Relaxed structures: amorphous Co83Hf12B5

A learned potential made each cell by melting and quenching, and DFT then relaxed it at 0 K.

A cell of the glass, with its volume free (5 B, 83 Co and 12 Hf atoms), relaxed in r2SCAN:
100
Lattice="10.5663 0 0 0 10.5663 0 0 0 10.5663" pbc="T T T"
Co 7.456 3.183 0.041
Co 0.255 9.526 0.085
Co 4.609 7.382 0.242
Hf 10.316 1.894 0.265
Hf 9.172 5.289 0.304
Hf 7.847 10.032 0.318
Co 0.878 7.247 0.483
Co 7.218 7.403 0.525
Co 2.713 9.005 0.655
Co 1.108 4.805 0.915
Co 6.392 5.27 0.99
Hf 3.65 1.271 1.15
Co 5.396 9.361 1.113
Co 9.375 7.999 1.325
Co 5.824 2.808 1.703
Co 3.454 4.596 1.748
Co 1.337 0.257 1.757
Co 8.253 1.792 1.985
Co 1.608 2.803 2.083
Co 2.717 6.912 2.182
Co 9.645 10.127 2.241
Co 6.225 0.506 2.43
Co 7.805 4.081 2.393
Co 1.05 8.603 2.409
Co 10.07 3.851 2.502
Co 0.002 6.448 2.544
Co 8.194 6.415 2.689
Hf 5.443 6.987 2.703
Co 7.542 8.769 2.677
Co 3.675 9.624 2.714
Co 5.281 4.391 3.223
Co 10.33 1.499 3.257
Co 1.504 4.986 3.333
Co 4.558 1.683 3.612
Co 2.207 1.149 3.69
Co 3.108 3.386 3.836
Co 8.12 0.283 3.931
Co 6.837 2.462 3.912
Co 9.497 8.27 3.985
Co 5.694 9.297 3.952
B 2.319 9.11 4.052
Co 3.535 5.686 4.234
Co 0.605 9.993 4.226
Co 7.208 5.021 4.395
Co 1.41 7.22 4.449
Co 8.978 3.041 4.512
Co 3.823 7.973 4.542
Co 0.83 3.058 4.578
Co 7.359 7.344 4.759
Co 5.952 0.647 5.127
Hf 9.802 5.621 5.064
Co 3.574 10.491 5.101
Co 5.447 6.305 5.605
Hf 5.182 3.551 5.673
B 0.198 8.568 5.697
Co 2.877 2.156 5.848
Co 7.341 9.431 5.795
Co 9.525 10.317 5.808
Co 2.038 4.607 5.926
Co 0.898 1.002 6.004
Co 2.128 8.91 6.123
Co 3.183 6.702 6.438
Hf 7.802 1.686 6.522
Co 9.074 7.914 6.481
Co 10.189 3.396 6.609
Co 7.606 4.42 6.603
Hf 4.918 8.931 6.78
Co 4.816 1.277 6.918
Co 0.75 6.997 6.911
B 0.611 5.043 7.328
Co 7.094 7.024 7.375
Co 2.782 0.135 7.46
Co 5.376 5.17 7.647
Co 3.642 3.337 7.746
Co 0.301 9.621 7.708
Co 9.299 5.593 7.768
Co 10.037 1.375 7.909
Co 8.275 9.865 7.891
Co 1.665 2.154 8.085
Co 2.58 5.279 8.219
Co 6.232 2.821 8.317
Co 6.169 0.169 8.404
Co 4.452 6.969 8.467
Co 8.728 3.397 8.605
Hf 2.21 8.221 8.74
Co 0.348 3.812 9.022
Co 7.276 5.153 9.049
Co 3.995 1.522 9.116
Hf 9.338 7.882 9.112
Co 6.366 8.41 9.128
Co 0.631 6.042 9.21
Co 8.103 1.328 9.282
B 9.711 10.456 9.255
Co 4.35 9.743 9.572
Co 1.915 0.367 9.697
B 5.968 6.418 9.742
Hf 4.776 4.109 10.032
Co 2.298 3.12 10.24
Co 2.833 6.042 10.443
Co 5.946 1.33 10.451

A cell of the glass, with its volume free (5 B, 83 Co and 12 Hf atoms), relaxed in r2SCAN:
100
Lattice="10.5716 0 0 0 10.5716 0 0 0 10.5716" pbc="T T T"
Co 7.995 10.452 0.132
Co 1.096 7.111 0.171
Co 9.893 1.113 0.357
Co 2.543 4.969 0.36
Co 1.233 2.895 0.639
Co 9.08 5.979 0.563
Co 8.39 8.209 0.685
Hf 5.546 1.1 0.765
Co 3.528 7.395 0.764
Co 9.387 3.444 1.031
Co 4.806 5.495 1.032
Co 2.099 9.192 0.967
B 0.644 10.408 1.419
Co 4.053 3.295 1.466
Co 2.512 0.989 1.596
Co 7.028 6.516 1.563
Co 0.432 5.09 1.774
Hf 6.751 3.749 1.97
Co 6.756 9.601 1.984
Co 4.257 9.829 1.959
Co 8.101 1.506 2.182
Co 9.281 10.023 2.237
Co 0.204 1.555 2.394
Hf 10.513 7.78 2.381
Co 2.363 6.288 2.5
Co 5.083 7.33 2.545
B 4.078 1.719 2.657
Co 8.789 5.376 2.863
Hf 2.142 3.453 3.095
Co 7.794 7.937 3.212
Co 2.909 8.395 3.201
Co 5.764 0.914 3.384
Co 4.327 5.151 3.37
Co 9.858 3.289 3.458
Co 1.13 10.105 3.454
Co 5.359 9.139 3.934
Co 4.987 3.077 3.955
Co 0.422 5.631 4.004
Co 7.551 10.217 4.124
Co 3.328 0.78 4.235
Co 9.616 0.812 4.357
Hf 6.725 5.608 4.516
Co 9.573 9.067 4.572
Co 1.132 7.844 4.721
Co 1.217 1.682 4.78
Hf 7.55 2.356 4.785
Co 9.178 6.858 4.842
Co 2.623 5.843 4.871
Co 4.551 7.242 5.05
Co 9.154 4.561 5.268
Co 3.071 9.267 5.347
B 9.949 2.586 5.446
Co 3.085 3.243 5.481
Co 0.883 4.006 5.502
Co 7.114 8.162 5.471
Co 4.628 4.961 6.052
Hf 5.429 10.441 6.136
Co 5.248 2.469 6.217
Hf 0.554 10.115 6.39
B 9.283 1.343 6.465
Co 0.355 6.469 6.479
Co 8.187 10.208 6.459
Co 2.892 1.273 6.672
Co 2.433 7.495 6.809
Co 9.194 8.029 6.894
Co 2.418 4.91 7.017
Co 6.224 6.347 6.983
Co 8.385 5.76 7.054
Co 0.667 2.194 7.156
Co 8.83 3.192 7.248
Co 4.601 8.039 7.239
Co 7.147 1.662 7.29
Co 0.04 4.616 7.7
Co 2.984 9.839 7.68
Co 6.46 4.063 7.756
Co 6.725 8.558 7.779
Co 3.994 3.381 7.904
Co 9.353 0.747 8.429
Co 4.709 1.219 8.435
Co 0.852 8.548 8.511
B 4.856 9.662 8.494
Co 1.729 6.2 8.735
Co 6.704 0.003 8.837
Co 1.905 3.569 8.883
Hf 4.38 5.832 8.85
Co 9.923 6.828 8.901
Co 8.725 9.096 8.858
Co 8.684 4.69 9.133
Co 7.618 6.913 9.172
Co 3.066 8.156 9.242
Co 10.253 2.775 9.281
Hf 1.419 0.573 9.395
Hf 7.677 2.44 9.744
Co 5.217 3.5 9.975
Co 3.319 2.228 10.088
Co 0.287 4.876 10.076
Co 3.777 10.268 10.151
Co 6.715 5.148 10.251
Hf 5.776 8.396 10.429
Co 10.36 9.246 10.497

A cell of the glass, with its volume free (5 B, 83 Co and 12 Hf atoms), relaxed in r2SCAN:
100
Lattice="10.5895 0 0 0 10.5895 0 0 0 10.5895" pbc="T T T"
Co 7.173 2.426 0.09
Co 0.611 3.42 0.102
Co 8.068 6.399 0.09
Co 4.831 9.103 0.231
Co 8.906 4.035 0.288
Hf 1.268 0.796 0.361
Hf 0.308 5.999 0.433
Co 7.482 8.917 0.537
B 6.895 4.59 0.573
Co 9.5 10.173 0.711
Co 4.978 2.732 0.93
Co 3.959 0.554 1.07
Hf 3.642 6.936 1.312
Co 2.527 9.355 1.271
Co 2.369 4.751 1.544
Co 9.386 7.9 1.497
Co 6.478 0.412 1.555
Co 2.742 2.455 1.706
Co 5.928 5.644 1.927
Co 0.146 3.919 2.341
Hf 8.958 1.824 2.366
Co 6.755 3.3 2.354
Co 0.408 9.37 2.436
Hf 8.585 5.457 2.483
Hf 6.571 8.09 2.563
Co 0.668 6.684 2.799
Co 4.419 9.626 2.906
Co 8.627 9.868 2.89
Co 4.332 4.272 2.989
Co 4.776 1.68 3.072
Co 2.377 8.142 3.173
Hf 2.235 0.597 3.581
Co 2.089 3.395 3.647
Co 8.989 7.632 3.849
Co 6.669 0.336 3.949
Co 4.813 6.901 3.861
Co 6.61 5.037 4.122
Co 10.354 0.098 4.313
Co 8.586 3.641 4.326
Co 0.084 2.533 4.374
Co 0.176 5.066 4.404
Co 6.391 2.596 4.621
Hf 2.698 5.825 4.625
Co 7.019 7.115 5.003
Co 3.437 8.666 5.049
Co 5.645 9.071 4.983
Co 3.789 2.968 5.091
Hf 0.493 8.108 5.065
Co 4.444 0.562 5.155
Co 8.125 9.496 5.188
Co 8.873 5.728 5.537
Co 5.036 4.846 5.683
Hf 8.572 1.551 5.911
Co 1.963 10.06 5.968
Co 1.74 3.629 6.084
Co 0.681 1.435 6.322
Co 4.696 7.082 6.448
Co 10.097 3.827 6.461
Co 6.3 0.377 6.597
Co 7.586 3.917 6.649
Co 10.141 10.04 6.589
Co 0.683 6.036 6.658
Co 8.959 7.775 6.712
Co 3.032 1.4 6.79
Co 5.497 2.758 6.766
Co 6.712 8.484 6.902
Co 2.424 7.817 7.027
Co 6.985 6.103 7.103
Co 2.957 5.513 7.219
Hf 4.332 9.533 7.646
Co 8.167 10.076 7.684
Co 3.341 3.359 7.849
B 4.945 1.302 7.957
Co 0.315 8.365 8.02
Co 5.123 5.077 8.067
Co 1.661 10.365 8.224
Co 7.248 1.978 8.279
B 5.726 7.282 8.257
Co 9.363 2.988 8.414
Hf 9.329 5.69 8.385
Co 1.123 2.15 8.481
Co 1.197 4.458 8.585
B 7.442 7.261 8.712
Co 10.1 0.079 8.911
Co 1.557 6.724 8.989
Co 3.888 6.927 9.032
Co 7.117 4.391 9.145
Co 6.479 9.062 9.136
Co 5.184 2.916 9.218
Co 3.339 1.134 9.254
Co 9.024 8.362 9.432
Co 2.678 8.865 9.625
Co 7.855 0.283 9.847
Co 5.568 0.614 9.816
Co 2.867 3.317 10.133
B 2.628 5.375 10.134
Co 5.917 6.924 10.321
Co 9.508 1.823 10.364
Co 4.66 4.894 10.489
Co 0.584 8.72 10.504

A cell of the glass, with its volume free (5 B, 83 Co and 12 Hf atoms), relaxed in r2SCAN:
100
Lattice="10.5848 0 0 0 10.5848 0 0 0 10.5848" pbc="T T T"
Co 7.631 4.228 0.11
Co 6.133 2.52 0.359
Co 10.233 9.003 0.533
Hf 3.427 1.973 0.578
Co 8.75 2.117 0.585
B 9.731 5.053 0.57
Co 2.186 10.085 0.563
Co 4.709 5.265 0.702
Co 0.841 3.803 0.835
Co 2.38 6.169 0.94
Hf 4.186 8.053 1.038
Co 0.345 0.913 1.127
Co 8.213 6.144 1.342
Co 10.547 6.744 1.482
Co 8.61 10.508 1.453
Co 3.014 4.131 1.761
B 6.462 5.19 1.76
Co 4.36 10.448 1.752
Co 6.644 9.495 1.986
Co 6.762 1.286 2.161
Co 6.296 7.224 2.2
Co 1.727 8.258 2.198
Co 8.741 8.273 2.273
Co 5.33 3.444 2.372
Co 7.638 3.625 2.462
Co 9.828 4.477 2.546
Co 10.573 9.722 2.824
Co 2 0.351 2.978
Co 1.439 2.771 2.952
Co 4.675 5.721 3.006
B 3.325 9.391 3.119
Hf 9.523 1.659 3.349
Hf 1.565 5.668 3.354
Co 5.343 8.967 3.734
Hf 4.552 1.147 3.804
Hf 8.1 6.216 3.814
Co 3.589 3.598 3.853
Co 3.516 7.507 3.939
Co 10.349 7.562 4.046
B 0.087 3.745 4.189
Co 7.142 10.518 4.185
Co 6.785 2.306 4.379
Co 1.691 8.82 4.539
Co 6.052 4.543 4.57
Co 8.56 3.747 4.735
Co 9.167 9.646 4.657
Co 5.86 6.973 4.928
Co 2.231 1.754 4.969
Co 0.531 0.182 5.224
Co 3.777 5.573 5.191
Co 3.714 9.798 5.25
Co 1.875 4.095 5.356
Co 10.195 5.333 5.378
Co 0.054 2.525 5.749
Co 8.493 1.482 5.936
Co 1.59 6.541 5.883
Co 6.121 9.013 6.028
Co 7.744 5.604 6.239
Co 8.348 8.015 6.179
B 7.814 10.151 6.174
Co 6.09 0.889 6.324
Hf 4.369 3.257 6.262
Co 0.111 8.298 6.351
Co 6.827 3.372 6.604
Co 3.578 0.96 6.707
Hf 3.82 7.707 6.728
Co 5.588 5.734 7.001
Co 1.951 9.685 7.03
Co 9.07 3.743 7.066
Co 9.68 10.311 7.166
Co 1.403 1.357 7.348
Co 9.739 6.306 7.492
Co 3.155 5.245 7.552
Hf 0.868 4.23 7.724
Co 4.823 9.954 7.768
Co 7.394 7.205 8.128
Co 1.403 7.313 8.12
Co 7.439 9.632 8.13
Co 9.969 1.803 8.165
Co 2.952 2.775 8.402
Co 5.082 1.682 8.492
Co 7.692 4.908 8.484
Hf 7.563 1.99 8.618
Co 9.677 8.429 8.702
Co 2.966 0.544 9.032
Co 5.471 8.096 9.005
Hf 5.223 4.197 9.062
Co 3.189 8.891 9.122
Co 0.749 10.084 9.119
Co 3.698 6.564 9.386
Co 9.648 3.762 9.6
Co 9.046 0.02 9.735
Co 0.994 2.035 9.796
Co 0.672 5.794 9.812
Co 8.997 6.403 9.773
Co 2.645 4.38 9.956
Co 6.451 6.381 10.27
Co 1.499 7.925 10.338
Hf 5.907 10.512 10.264
Co 7.786 8.461 10.496
